Relaxed structures from a DFT study of Al(C2H5)3 adsorbed on Al/Ni-terminated NiAl(110) precovered with 4.3 CO per nm²

They can include metastable forms and reference structures, such as a clean host or a free molecule. Learned potentials proposed many of the starting structures, and made any amorphous part.

A slab (Al33C10H15Ni32O4), relaxed in rev-vdW-DF2 with the first 32 atoms held:
94
Lattice="9.9787 0 0 -3.3262 9.408 0 0 0 27.5" pbc="T T F"
Ni 0 0 6
Al 2.495 0 6
Ni 4.989 0 6
Al 7.484 0 6
Al -0.832 2.352 6
Ni 1.663 2.352 6
Al 4.158 2.352 6
Ni 6.652 2.352 6
Ni -1.663 4.704 6
Al 0.832 4.704 6
Ni 3.326 4.704 6
Al 5.821 4.704 6
Al -2.495 7.056 6
Ni 0 7.056 6
Al 2.495 7.056 6
Ni 4.989 7.056 6
Al 0.832 1.176 8.037
Ni 3.326 1.176 8.037
Al 5.821 1.176 8.037
Ni 8.316 1.176 8.037
Ni 0 3.528 8.037
Al 2.495 3.528 8.037
Ni 4.989 3.528 8.037
Al 7.484 3.528 8.037
Al -0.832 5.88 8.037
Ni 1.663 5.88 8.037
Al 4.158 5.88 8.037
Ni 6.653 5.88 8.037
Ni -1.663 8.232 8.037
Al 0.832 8.232 8.037
Ni 3.326 8.232 8.037
Al 5.821 8.232 8.037
Al 4.144 2.326 10.045
Al -0.809 2.373 10.042
Ni 6.659 2.386 9.999
Ni 3.316 4.725 10.046
Ni -0.018 7.023 10.046
Ni -3.317 9.389 10.013
Al 4.132 9.406 10.042
Al 2.517 0.002 10.068
Ni 1.665 2.348 10.087
Ni -1.625 4.699 10.079
Al 0.838 4.699 10.106
Al 5.851 4.76 10.079
Al 7.453 7.006 10.086
Al 2.472 7.059 10.101
Ni 4.963 7.077 10.075
Ni 1.659 9.392 10.141
Ni 8.32 1.201 11.905
Ni 4.988 3.538 11.899
Ni -1.686 8.183 11.967
Al 0.831 1.113 12.07
Al 5.86 1.251 12.076
Al 2.525 3.518 12.055
Al 7.439 3.547 12.095
Al -0.852 5.882 12.149
Al 4.181 5.872 12.066
Al 0.775 8.187 12.12
Al 5.824 8.285 12.074
Ni 3.344 1.172 12.233
Ni -0.038 3.454 12.206
Ni 1.697 5.842 12.241
Ni 3.33 8.305 12.184
Ni 6.581 5.951 12.429
C 3.324 8.43 13.942
C 3.439 1.387 13.98
C -0.066 3.23 13.954
C 1.943 5.631 13.976
Al -2.415 7.372 14.25
H 4.742 5.846 14.357
C 5.848 5.769 14.407
H 9.208 0.036 14.553
H 5.723 3.6 14.578
H 0.887 0.367 15.005
O 3.497 1.559 15.124
O -0.099 3.066 15.1
H 7.274 4.26 15.138
C 6.191 4.448 15.103
O 2.13 5.475 15.109
H 0.543 8.002 15.072
O 3.331 8.522 15.097
C 6.74 9.014 15.102
H -0.583 5.686 15.159
H 5.987 6.586 15.162
C -1.084 6.597 15.52
C -0.045 7.644 15.937
H 5.819 4.442 16.143
H -1.665 6.273 16.405
H -0.512 8.534 16.384
C 6.372 8.847 16.584
H 0.683 7.248 16.663
H 5.526 8.154 16.72
H 9.399 0.399 17.035
H -2.763 8.456 17.173

A slab (Al33C10H15Ni32O4), relaxed in rev-vdW-DF2 with the first 32 atoms held:
94
Lattice="9.9787 0 0 -3.3262 9.408 0 0 0 27.5" pbc="T T F"
Ni 0 0 6
Al 2.495 0 6
Ni 4.989 0 6
Al 7.484 0 6
Al -0.832 2.352 6
Ni 1.663 2.352 6
Al 4.158 2.352 6
Ni 6.652 2.352 6
Ni -1.663 4.704 6
Al 0.832 4.704 6
Ni 3.326 4.704 6
Al 5.821 4.704 6
Al -2.495 7.056 6
Ni 0 7.056 6
Al 2.495 7.056 6
Ni 4.989 7.056 6
Al 0.832 1.176 8.037
Ni 3.326 1.176 8.037
Al 5.821 1.176 8.037
Ni 8.316 1.176 8.037
Ni 0 3.528 8.037
Al 2.495 3.528 8.037
Ni 4.989 3.528 8.037
Al 7.484 3.528 8.037
Al -0.832 5.88 8.037
Ni 1.663 5.88 8.037
Al 4.158 5.88 8.037
Ni 6.653 5.88 8.037
Ni -1.663 8.232 8.037
Al 0.832 8.232 8.037
Ni 3.326 8.232 8.037
Al 5.821 8.232 8.037
Al 7.488 0.024 10.045
Al -2.477 7.079 10.032
Ni 4.998 7.07 9.999
Al -0.854 9.405 10.02
Ni 1.636 9.389 10.04
Ni 9.956 0.029 10.073
Ni 1.616 2.352 10.063
Al 4.146 2.373 10.066
Ni 6.643 2.352 10.092
Al 9.129 2.353 10.104
Ni -1.63 4.703 10.056
Al 0.835 4.707 10.104
Ni 3.314 4.705 10.132
Al 5.807 4.691 10.051
Al 2.487 7.034 10.052
Ni 0.028 7.058 10.081
Ni 3.262 1.132 11.941
Ni 6.675 5.915 11.916
Ni 3.319 8.245 11.909
Ni -1.636 8.29 12.005
Al 5.741 1.164 12.058
Al 2.476 3.474 12.108
Al 7.464 3.574 12.055
Al -0.867 5.948 12.117
Al 4.214 5.949 12.079
Al 5.846 8.204 12.118
Ni 8.223 1.128 12.197
Al 0.819 1.154 12.184
Ni -0.045 3.544 12.206
Ni 4.977 3.549 12.214
Ni 1.721 5.915 12.188
Al 0.824 8.258 12.219
C 7.997 0.997 13.943
C 1.889 5.859 13.943
C -0.292 3.652 13.954
C 5.185 3.674 13.962
H 1.946 8.556 14.342
Al -0.883 8.908 14.491
H 6.299 7.052 14.619
H 4.673 0.767 14.651
H 2.537 2.846 14.704
H -1.268 6.27 14.744
C 1.144 9.107 14.872
O 7.832 0.892 15.084
H 0.551 1.255 15.1
O -0.474 3.723 15.094
O 5.347 3.759 15.104
O 2.014 5.83 15.093
C -1.595 7.184 15.274
C 1.569 1.033 15.461
C 6.884 7.115 15.557
C 2.353 2.326 15.666
H 3.345 2.144 16.105
H 6.527 8.005 16.1
H 6.607 6.229 16.152
H -1.042 7.162 16.235
H 1.831 3.047 16.316
H 1.389 0.559 16.449
C 1.313 8.843 16.381
H 1.221 7.774 16.616
H 2.304 9.176 16.731
H 0.558 9.379 16.978

A slab (Al33C10H15Ni32O4), relaxed in rev-vdW-DF2 with the first 32 atoms held:
94
Lattice="9.9787 0 0 -3.3262 9.408 0 0 0 27.5" pbc="T T F"
Ni 0 0 6
Al 2.495 0 6
Ni 4.989 0 6
Al 7.484 0 6
Al -0.832 2.352 6
Ni 1.663 2.352 6
Al 4.158 2.352 6
Ni 6.652 2.352 6
Ni -1.663 4.704 6
Al 0.832 4.704 6
Ni 3.326 4.704 6
Al 5.821 4.704 6
Al -2.495 7.056 6
Ni 0 7.056 6
Al 2.495 7.056 6
Ni 4.989 7.056 6
Al 0.832 1.176 8.037
Ni 3.326 1.176 8.037
Al 5.821 1.176 8.037
Ni 8.316 1.176 8.037
Ni 0 3.528 8.037
Al 2.495 3.528 8.037
Ni 4.989 3.528 8.037
Al 7.484 3.528 8.037
Al -0.832 5.88 8.037
Ni 1.663 5.88 8.037
Al 4.158 5.88 8.037
Ni 6.653 5.88 8.037
Ni -1.663 8.232 8.037
Al 0.832 8.232 8.037
Ni 3.326 8.232 8.037
Al 5.821 8.232 8.037
Al 7.488 0.024 10.044
Al -2.476 7.077 10.032
Ni 5 7.07 9.999
Al -0.853 9.404 10.02
Ni 1.635 9.386 10.043
Ni 9.957 0.027 10.071
Ni 1.616 2.351 10.061
Al 4.147 2.373 10.065
Ni 6.645 2.353 10.092
Al 9.13 2.353 10.104
Ni -1.629 4.703 10.057
Al 0.835 4.706 10.104
Ni 3.315 4.705 10.131
Al 5.808 4.69 10.051
Al 2.487 7.034 10.052
Ni 0.03 7.058 10.085
Ni 3.264 1.132 11.938
Ni 6.676 5.914 11.918
Ni 3.32 8.244 11.908
Ni -1.637 8.287 12.004
Al 5.742 1.164 12.055
Al 2.477 3.471 12.103
Al 7.465 3.574 12.057
Al -0.865 5.946 12.122
Al 4.215 5.949 12.078
Al 5.847 8.204 12.117
Ni 8.222 1.127 12.197
Al 0.82 1.15 12.178
Ni -0.043 3.54 12.206
Ni 4.978 3.548 12.213
Ni 1.722 5.912 12.185
Al 0.825 8.256 12.236
C 7.995 0.99 13.941
C 1.904 5.832 13.938
C -0.273 3.626 13.957
C 5.177 3.66 13.963
H 1.963 8.528 14.317
Al -0.889 8.851 14.49
H 4.66 0.724 14.642
H 6.327 6.95 14.606
H 2.553 2.779 14.715
H -1.23 6.211 14.75
C 1.147 9.059 14.847
O 7.828 0.88 15.082
H 0.56 1.2 15.113
O -0.446 3.682 15.099
O 5.332 3.734 15.107
O 2.04 5.784 15.086
C -1.576 7.12 15.276
C 1.577 0.972 15.475
C 6.903 7.029 15.549
C 2.367 2.263 15.678
H 3.358 2.078 16.119
H 6.636 6.143 16.148
H 6.527 7.916 16.082
H -1.029 7.107 16.242
H 1.847 2.987 16.326
C 1.317 8.778 16.354
H 1.395 0.5 16.463
H 1.24 7.705 16.576
H 2.303 9.121 16.707
H 0.554 9.297 16.956

A slab (Al33C10H15Ni32O4), relaxed in rev-vdW-DF2 with the first 32 atoms held:
94
Lattice="9.9787 0 0 -3.3262 9.408 0 0 0 27.5" pbc="T T F"
Ni 0 0 6
Al 2.495 0 6
Ni 4.989 0 6
Al 7.484 0 6
Al -0.832 2.352 6
Ni 1.663 2.352 6
Al 4.158 2.352 6
Ni 6.652 2.352 6
Ni -1.663 4.704 6
Al 0.832 4.704 6
Ni 3.326 4.704 6
Al 5.821 4.704 6
Al -2.495 7.056 6
Ni 0 7.056 6
Al 2.495 7.056 6
Ni 4.989 7.056 6
Al 0.832 1.176 8.037
Ni 3.326 1.176 8.037
Al 5.821 1.176 8.037
Ni 8.316 1.176 8.037
Ni 0 3.528 8.037
Al 2.495 3.528 8.037
Ni 4.989 3.528 8.037
Al 7.484 3.528 8.037
Al -0.832 5.88 8.037
Ni 1.663 5.88 8.037
Al 4.158 5.88 8.037
Ni 6.653 5.88 8.037
Ni -1.663 8.232 8.037
Al 0.832 8.232 8.037
Ni 3.326 8.232 8.037
Al 5.821 8.232 8.037
Ni 0.016 0.015 10.018
Al 7.479 0.015 10.034
Ni 1.669 2.324 10.044
Al 9.14 2.357 10.023
Ni 0.004 7.037 10.027
Al 7.481 7.044 10.043
Al 2.517 0.008 10.053
Ni 4.982 0.003 10.075
Al 4.162 2.338 10.104
Ni 6.633 2.388 10.076
Al 0.851 4.707 10.068
Ni 3.335 4.669 10.118
Al 5.82 4.712 10.103
Ni 8.298 4.705 10.079
Al 2.495 7.025 10.068
Ni 5.016 7.059 10.059
Ni -0.017 3.487 11.939
Ni -1.652 8.227 11.912
Ni 8.326 1.222 11.991
Ni 3.343 8.249 11.955
Al 5.883 1.162 12.135
Al 2.46 3.446 12.089
Al -0.809 5.873 12.088
Al 4.169 5.92 12.071
Al 0.851 8.162 12.074
Al 5.802 8.33 12.082
Ni 3.327 1.067 12.211
Al 0.794 1.163 12.164
Ni 4.984 3.539 12.191
Al 7.512 3.52 12.193
Ni 1.703 5.807 12.248
Ni 6.67 5.999 12.187
C 6.632 6.356 13.917
C 3.416 0.814 13.956
C 4.866 3.646 13.952
C 1.747 5.662 14.005
H 3.363 8.248 14.255
H 7.554 4.177 14.475
H 0.654 0.082 14.627
Al 8.464 1.638 14.616
H -0.689 4.096 14.726
C 8.336 3.62 15.03
O 6.62 6.618 15.046
O 3.47 0.628 15.096
H 5.945 1.164 15.136
H 1.011 1.753 15.079
O 4.785 3.728 15.103
C 0.275 0.938 15.22
O 1.757 5.557 15.157
C 3.451 8.576 15.32
C 6.896 0.682 15.419
H 4.335 8.06 15.726
H 2.564 8.175 15.839
H 7.029 0.962 16.486
C 8.075 3.857 16.529
C 0.265 0.518 16.703
H 7.11 3.432 16.843
H 8.057 4.931 16.779
H 6.228 9.086 16.878
H 1.264 0.198 17.043
H -1.12 3.392 17.148
H -0.052 1.343 17.358

A slab (Al33C10H15Ni32O4), relaxed in rev-vdW-DF2 with the first 32 atoms held:
94
Lattice="9.9787 0 0 -3.3262 9.408 0 0 0 27.5" pbc="T T F"
Ni 0 0 6
Al 2.495 0 6
Ni 4.989 0 6
Al 7.484 0 6
Al -0.832 2.352 6
Ni 1.663 2.352 6
Al 4.158 2.352 6
Ni 6.652 2.352 6
Ni -1.663 4.704 6
Al 0.832 4.704 6
Ni 3.326 4.704 6
Al 5.821 4.704 6
Al -2.495 7.056 6
Ni 0 7.056 6
Al 2.495 7.056 6
Ni 4.989 7.056 6
Al 0.832 1.176 8.037
Ni 3.326 1.176 8.037
Al 5.821 1.176 8.037
Ni 8.316 1.176 8.037
Ni 0 3.528 8.037
Al 2.495 3.528 8.037
Ni 4.989 3.528 8.037
Al 7.484 3.528 8.037
Al -0.832 5.88 8.037
Ni 1.663 5.88 8.037
Al 4.158 5.88 8.037
Ni 6.653 5.88 8.037
Ni -1.663 8.232 8.037
Al 0.832 8.232 8.037
Ni 3.326 8.232 8.037
Al 5.821 8.232 8.037
Ni 1.657 2.345 10.031
Ni -1.659 4.707 10.001
Ni 4.994 7.065 10.019
Ni 1.661 9.405 10.001
Ni 0 0.004 10.137
Al 7.499 0.025 10.059
Al 9.13 2.329 10.064
Al 4.168 2.375 10.065
Ni 6.65 2.354 10.131
Al 0.852 4.724 10.065
Ni 3.326 4.7 10.139
Al 5.805 4.686 10.059
Al 2.48 7.031 10.062
Al -2.479 7.08 10.053
Ni -0.001 7.056 10.134
Al -0.849 9.387 10.056
Ni 3.309 1.167 11.933
Ni 0.007 3.521 11.937
Ni 6.657 5.893 11.925
Ni 3.331 8.236 11.93
Al 5.758 1.133 12.095
Al 2.472 3.478 12.135
Al 7.527 3.587 12.091
Al -0.857 5.819 12.104
Al 4.19 5.931 12.108
Al 5.795 8.202 12.131
Al 0.879 8.277 12.1
Al 0.839 1.21 12.159
Ni 8.271 1.19 12.208
Ni 5.003 3.539 12.21
Ni 1.668 5.877 12.223
Ni -1.642 8.216 12.196
C -1.483 8.108 13.919
C 8.002 1.274 13.952
C 5.161 3.625 13.966
C 1.643 5.922 13.987
H 0.685 1.193 14.675
H 5.529 8.155 14.78
H 2.373 3.081 14.887
O 7.799 1.332 15.089
H 3.193 1.519 15.088
O 5.284 3.691 15.113
O 1.622 5.959 15.143
O -1.376 8.051 15.089
H 6.222 6.625 15.348
C 2.427 2.178 15.533
C 5.567 7.461 15.645
C 1.078 1.479 15.681
H 4.546 7.053 15.75
H 0.325 2.185 16.076
H 2.819 2.518 16.504
Al -2.212 9.197 16.754
C 6.072 8.166 16.911
H 5.299 8.876 17.259
H -0.177 6.863 17.416
H 0.191 9.385 17.617
H 6.173 7.42 17.72
C -0.722 8.907 18.017
C -0.443 7.425 18.326
H -1.323 6.928 18.764
H 2.392 0.039 18.959
H 0.389 7.292 19.037

A slab (Al33C10H15Ni32O4), relaxed in rev-vdW-DF2 with the first 32 atoms held:
94
Lattice="9.9787 0 0 -3.3262 9.408 0 0 0 27.5" pbc="T T F"
Ni 0 0 6
Al 2.495 0 6
Ni 4.989 0 6
Al 7.484 0 6
Al -0.832 2.352 6
Ni 1.663 2.352 6
Al 4.158 2.352 6
Ni 6.652 2.352 6
Ni -1.663 4.704 6
Al 0.832 4.704 6
Ni 3.326 4.704 6
Al 5.821 4.704 6
Al -2.495 7.056 6
Ni 0 7.056 6
Al 2.495 7.056 6
Ni 4.989 7.056 6
Al 0.832 1.176 8.037
Ni 3.326 1.176 8.037
Al 5.821 1.176 8.037
Ni 8.316 1.176 8.037
Ni 0 3.528 8.037
Al 2.495 3.528 8.037
Ni 4.989 3.528 8.037
Al 7.484 3.528 8.037
Al -0.832 5.88 8.037
Ni 1.663 5.88 8.037
Al 4.158 5.88 8.037
Ni 6.653 5.88 8.037
Ni -1.663 8.232 8.037
Al 0.832 8.232 8.037
Ni 3.326 8.232 8.037
Al 5.821 8.232 8.037
Ni 4.998 0.011 10.021
Ni 1.668 2.356 10.01
Ni 8.307 4.694 10.014
Ni 4.986 7.05 10.003
Al 7.504 0.023 10.06
Al 9.134 2.328 10.061
Al 4.175 2.377 10.06
Ni 6.656 2.354 10.13
Al 0.842 4.728 10.064
Ni 3.324 4.707 10.129
Al 5.803 4.679 10.06
Al 2.474 7.037 10.061
Al -2.48 7.072 10.065
Ni -0.005 7.055 10.136
Ni -3.321 9.405 10.13
Al -0.842 9.388 10.066
Ni 3.341 1.189 11.942
Ni -0.006 3.521 11.938
Ni 6.643 5.862 11.937
Ni 3.322 8.242 11.931
Al 5.811 1.146 12.132
Al 0.887 1.218 12.101
Al 2.446 3.497 12.108
Al 7.513 3.557 12.136
Al -0.872 5.822 12.109
Al 4.179 5.936 12.106
Al 5.786 8.169 12.091
Al 0.853 8.291 12.104
Ni 8.354 1.158 12.207
Ni 4.969 3.537 12.214
Ni 1.647 5.897 12.215
Ni -1.667 8.225 12.217
C 4.786 3.621 13.941
C 8.568 1.003 13.952
C 1.61 6.024 13.975
C -1.765 8.133 13.979
H 6.033 1.143 14.881
H 2.242 8.84 14.92
H 3.494 0.923 14.991
H 1.663 3.181 14.971
O 8.725 0.879 15.09
O 4.639 3.678 15.104
O 1.584 6.128 15.126
O -1.849 8.063 15.129
C 5.535 0.373 15.503
C 4.127 0.814 15.898
H 1.09 1.848 15.982
C 1.273 2.934 15.978
H 0.289 3.431 16.058
H 6.188 0.227 16.378
H 3.638 0.022 16.495
H 6.796 4.275 16.637
H 7.266 2.567 16.711
Al 4.055 2.541 16.893
C 2.253 3.341 17.086
H 2.34 4.441 17.137
C 6.905 3.413 17.317
C 5.582 3.085 18.035
H 7.714 3.666 18.022
H 1.839 3.043 18.068
H 5.275 3.95 18.65
H 5.761 2.27 18.762

A slab (Al33C10H15Ni32O4), relaxed in rev-vdW-DF2 with the first 32 atoms held:
94
Lattice="9.9787 0 0 -3.3262 9.408 0 0 0 30" pbc="T T F"
Ni 0 0 6
Al 2.495 0 6
Ni 4.989 0 6
Al 7.484 0 6
Al -0.832 2.352 6
Ni 1.663 2.352 6
Al 4.158 2.352 6
Ni 6.652 2.352 6
Ni -1.663 4.704 6
Al 0.832 4.704 6
Ni 3.326 4.704 6
Al 5.821 4.704 6
Al -2.495 7.056 6
Ni 0 7.056 6
Al 2.495 7.056 6
Ni 4.989 7.056 6
Al 0.832 1.176 8.037
Ni 3.326 1.176 8.037
Al 5.821 1.176 8.037
Ni 8.316 1.176 8.037
Ni 0 3.528 8.037
Al 2.495 3.528 8.037
Ni 4.989 3.528 8.037
Al 7.484 3.528 8.037
Al -0.832 5.88 8.037
Ni 1.663 5.88 8.037
Al 4.158 5.88 8.037
Ni 6.653 5.88 8.037
Ni -1.663 8.232 8.037
Al 0.832 8.232 8.037
Ni 3.326 8.232 8.037
Al 5.821 8.232 8.037
Ni 4.989 -0.001 10.011
Ni 1.663 2.353 10.012
Ni -1.663 4.704 10.01
Ni 4.988 7.055 10.01
Ni 0 0 10.137
Al 7.5 0.023 10.065
Al 9.131 2.329 10.066
Al 4.174 2.374 10.066
Ni 6.653 2.351 10.137
Al 0.848 4.727 10.066
Ni 3.327 4.703 10.137
Al 5.805 4.68 10.065
Al 2.478 7.033 10.065
Al -2.479 7.078 10.064
Ni 0 7.056 10.137
Al -0.848 9.385 10.066
Ni 3.325 1.177 11.941
Ni 0.001 3.528 11.941
Ni 6.652 5.879 11.938
Ni 3.324 8.232 11.939
Al 5.786 1.128 12.111
Al 0.866 1.223 12.115
Al 2.46 3.481 12.115
Al 7.519 3.575 12.112
Al -0.864 5.83 12.111
Al 4.191 5.927 12.112
Al 5.784 8.184 12.108
Al 0.861 8.282 12.115
Ni 8.315 1.175 12.22
Ni 4.99 3.527 12.22
Ni 1.664 5.882 12.223
Ni -1.668 8.23 12.22
C 8.309 1.163 13.986
C 4.999 3.534 13.985
C 1.671 5.901 13.988
C -1.707 8.189 13.984
O 8.303 1.152 15.141
O 5.005 3.535 15.141
O 1.676 5.913 15.143
O -1.738 8.153 15.138
H 5.892 7.236 17.729
H -1.377 8.589 17.914
H 3.389 7.377 18.153
C 5.516 7.533 18.729
H 5.514 8.639 18.69
H 4.048 5.907 18.891
C 4.085 7.007 18.925
C -1.075 8.882 18.931
H -0.024 9.212 18.875
H 1.65 0.357 19.197
H -0.591 6.902 19.697
H 3.671 7.307 19.899
C -1.278 7.737 19.937
Al 6.882 6.972 20.046
H 6.065 4.718 20.895
H -0.961 8.056 20.947
C 6.476 5.605 21.414
H -1.484 4.796 21.719
H 5.634 5.963 22.036
C 7.654 5.19 22.311
H -1.932 6.043 22.885
H 7.379 4.41 23.039

A slab (Al32C4Ni32O4), relaxed in rev-vdW-DF2 with the first 32 atoms held:
72
Lattice="9.9787 0 0 -3.3262 9.408 0 0 0 27.5" pbc="T T F"
Ni 0 0 6
Al 2.495 0 6
Ni 4.989 0 6
Al 7.484 0 6
Al -0.832 2.352 6
Ni 1.663 2.352 6
Al 4.158 2.352 6
Ni 6.652 2.352 6
Ni -1.663 4.704 6
Al 0.832 4.704 6
Ni 3.326 4.704 6
Al 5.821 4.704 6
Al -2.495 7.056 6
Ni 0 7.056 6
Al 2.495 7.056 6
Ni 4.989 7.056 6
Al 0.832 1.176 8.037
Ni 3.326 1.176 8.037
Al 5.821 1.176 8.037
Ni 8.316 1.176 8.037
Ni 0 3.528 8.037
Al 2.495 3.528 8.037
Ni 4.989 3.528 8.037
Al 7.484 3.528 8.037
Al -0.832 5.88 8.037
Ni 1.663 5.88 8.037
Al 4.158 5.88 8.037
Ni 6.653 5.88 8.037
Ni -1.663 8.232 8.037
Al 0.832 8.232 8.037
Ni 3.326 8.232 8.037
Al 5.821 8.232 8.037
Ni 6.66 2.365 10.005
Al 5.824 4.721 10.03
Al 7.486 7.036 10.03
Ni 6.652 9.392 10.005
Al 2.516 0.002 10.068
Ni 4.999 0.006 10.119
Ni 1.66 2.341 10.117
Al 4.144 2.345 10.067
Al -0.814 2.361 10.054
Ni -1.64 4.68 10.066
Al 0.834 4.689 10.104
Ni 3.309 4.735 10.057
Ni 0.022 7.019 10.057
Al 2.497 7.066 10.104
Ni 4.971 7.078 10.069
Al 4.147 9.397 10.053
Ni 8.323 1.173 11.925
Ni 5.011 3.578 11.95
Ni 6.658 5.876 11.978
Ni -1.672 8.174 11.95
Al 0.817 1.081 12.089
Al 5.852 1.263 12.088
Al 2.541 3.537 12.084
Al 7.448 3.533 12.136
Al -0.87 5.873 12.131
Al 4.206 5.878 12.13
Al 0.798 8.212 12.085
Al 5.871 8.221 12.135
Ni 3.338 1.171 12.223
Ni -0.007 3.43 12.192
Ni 1.667 5.874 12.2
Ni 3.351 8.319 12.189
C 3.406 8.476 13.948
C 3.352 1.173 13.99
C -0.047 3.264 13.951
C 1.672 5.877 13.969
O 3.366 1.175 15.145
O -0.087 3.136 15.099
O 1.673 5.876 15.124
O 3.454 8.595 15.097
